Relaxed structures from a DFT study of a free-standing (112) film of 6 cation layers cut from anatase (I41/amd) TiO2; with 1 NH3 taken up on each face per 29 Å² cell

They can include metastable forms, forms that only their symmetry keeps from distorting, and reference structures, such as a clean host or a free molecule. Many lattices were held, and may come from another functional. Learned potentials proposed many of the starting structures, and made any amorphous part.

A film (6 H, 2 N, 24 O and 12 Ti atoms), relaxed in r2SCAN+rVV10:
44
Lattice="5.3382 0 0 0 5.4615 0 0 0 30.4" pbc="T T F"
H 0.232 1.994 6.985
H 0.318 3.477 7.671
N 0.078 2.504 7.849
H 4.412 2.474 8.073
O 1.544 0.113 8.397
O 2.729 2.87 8.517
Ti 1.513 1.692 9.343
Ti 2.518 4.417 9.517
O 1.32 3.537 10.449
O 2.672 0.793 10.484
O 0.002 1.475 10.674
O 4.089 4.228 10.653
Ti 4.096 0.448 11.682
Ti 5.289 3.149 11.753
O 4.001 2.163 12.676
O 0.026 4.878 12.691
O 2.724 0.074 13.093
O 1.334 2.81 13.074
Ti 1.4 4.544 14.027
Ti 2.641 1.787 14.056
O 1.341 0.798 15.01
O 2.678 3.521 15.022
O 4.022 1.491 15.379
O 0.02 4.214 15.391
Ti 4.059 3.226 16.344
Ti 5.3 0.468 16.374
O 0.027 2.202 17.328
O 3.977 4.938 17.308
O 1.336 0.135 17.709
O 2.698 2.849 17.725
Ti 1.411 1.863 18.648
Ti 2.603 4.564 18.719
O 2.611 0.785 19.747
O 1.357 3.538 19.727
O 4.026 4.218 19.918
O 0.042 1.473 19.953
Ti 4.181 0.594 20.884
Ti 5.185 3.319 21.058
O 3.97 2.141 21.884
O 5.154 4.898 22.004
H 2.288 2.538 22.327
N 1.284 2.509 22.552
H 1.044 1.535 22.73
H 1.131 3.019 23.415
